Relaxed crystal structures

AgAlP2Se6 (C2), relaxed in r2SCAN+rVV10:
{"group": "C2", "cell": {"a": 6.342, "b": 10.994, "c": 7.065, "beta": 106.71}, "sites": [["Ag", "2a", 0, 0, 0], ["Al", "2a", 0, 0.6662, 0], ["P", "4c", 0.0526, 0.3335, 0.1642], ["Se", "4c", 0.2184, 0.5094, 0.2532], ["Se", "4c", 0.2251, 0.6758, 0.7503], ["Se", "4c", 0.2465, 0.8145, 0.2507]]}

AgHg2SbF6 (P-31m), relaxed in r2SCAN+rVV10:
{"group": "P-31m", "cell": {"a": 4.963, "c": 7.333}, "sites": [["Ag", "1a", 0, 0, 0], ["Hg", "2c", "1/3", "2/3", 0], ["Sb", "1b", 0, 0, 0.5], ["F", "6k", 0.3081, 0, 0.3461]]}

IrSbSe4 (P-1), relaxed in r2SCAN+rVV10:
{"group": "P-1", "cell": {"a": 4.826, "b": 7.511, "c": 7.851, "alpha": 87.4, "beta": 94.02, "gamma": 89.74}, "sites": [["Ir", "1a", 0, 0, 0], ["Ir", "1c", 0, 0.5, 0], ["Sb", "2i", 0.2173, 0.2556, 0.4772], ["Se", "2i", 0.3165, 0.245, 0.0809], ["Se", "2i", 0.3056, 0.7441, 0.1087], ["Se", "2i", 0.8645, 1.0163, 0.2972], ["Se", "2i", 0.8369, 0.471, 0.2965]]}

IrPSe4 (P2/m), relaxed in r2SCAN+rVV10:
{"group": "P2/m", "cell": {"a": 5.851, "b": 3.582, "c": 6.16, "beta": 91.97}, "sites": [["Ir", "1a", 0, 0, 0], ["P", "1f", 0, 0.5, 0.5], ["Se", "2m", 0.2364, 0, 0.3379], ["Se", "2n", 0.2261, 0.5, 0.8333]]}

AlIrSe4 (P2/m), no spin, relaxed in r2SCAN+rVV10:
{"group": "P2/m", "cell": {"a": 5.107, "b": 3.654, "c": 6.779, "beta": 98.42}, "sites": [["Al", "1a", 0, 0, 0], ["Ir", "1f", 0, 0.5, 0.5], ["Se", "2m", 0.2648, 0, 0.3869], ["Se", "2n", 0.2441, 0.5, 0.848]]}

AgSbCl4 (C2/c), relaxed in r2SCAN+rVV10:
{"group": "C2/c", "cell": {"a": 7.937, "b": 14.741, "c": 6.672, "beta": 126.61}, "sites": [["Ag", "4e", 0, 0.1605, 0.25], ["Sb", "4e", 0, 0.6689, 0.25], ["Cl", "8f", 0.2232, 0.3142, 0.2473], ["Cl", "8f", 0.2404, 0.4433, 0.7837]]}

AgSbCl4 (P2/c), relaxed in r2SCAN+rVV10:
{"group": "P2/c", "cell": {"a": 5.897, "b": 7.725, "c": 7.1, "beta": 93.63}, "sites": [["Sb", "2e", 0, 0.1376, 0.25], ["Ag", "2e", 0, 0.6445, 0.25], ["Cl", "4g", 0.2678, 0.1473, 0.5646], ["Cl", "4g", 0.235, 0.362, 0.1123]]}

Ge3TeSe2 (P-3m1), relaxed in r2SCAN+rVV10:
{"group": "P-3m1", "cell": {"a": 3.853, "c": 23.916}, "sites": [["Ge", "2d", "2/3", "1/3", 0.0388], ["Te", "2c", 0, 0, 0.1031], ["Se", "2d", "1/3", "2/3", 0.244], ["Ge", "2d", "2/3", "1/3", 0.2986], ["Ge", "2c", 0, 0, 0.3798], ["Se", "2d", "1/3", "2/3", 0.4343]]}

Ge3TeSe2 (P3m1), relaxed in optB86b-vdW:
{"group": "P3m1", "cell": {"a": 4.043, "c": 10.304}, "sites": [["Ge", "1a", 0, 0, 0], ["Ge", "1b", "1/3", "2/3", 0.3206], ["Ge", "1c", "2/3", "1/3", 0.6805], ["Te", "1a", 0, 0, 0.4745], ["Se", "1b", "1/3", "2/3", 0.8104], ["Se", "1c", "2/3", "1/3", 0.131]]}

Ge3TeSe2 (P-3m1), relaxed in optB86b-vdW:
{"group": "P-3m1", "cell": {"a": 3.881, "c": 23.331}, "sites": [["Ge", "2d", "2/3", "1/3", 0.0403], ["Te", "2c", 0, 0, 0.1069], ["Se", "2d", "1/3", "2/3", 0.2406], ["Ge", "2d", "2/3", "1/3", 0.2973], ["Ge", "2c", 0, 0, 0.3812], ["Se", "2d", "1/3", "2/3", 0.4377]]}
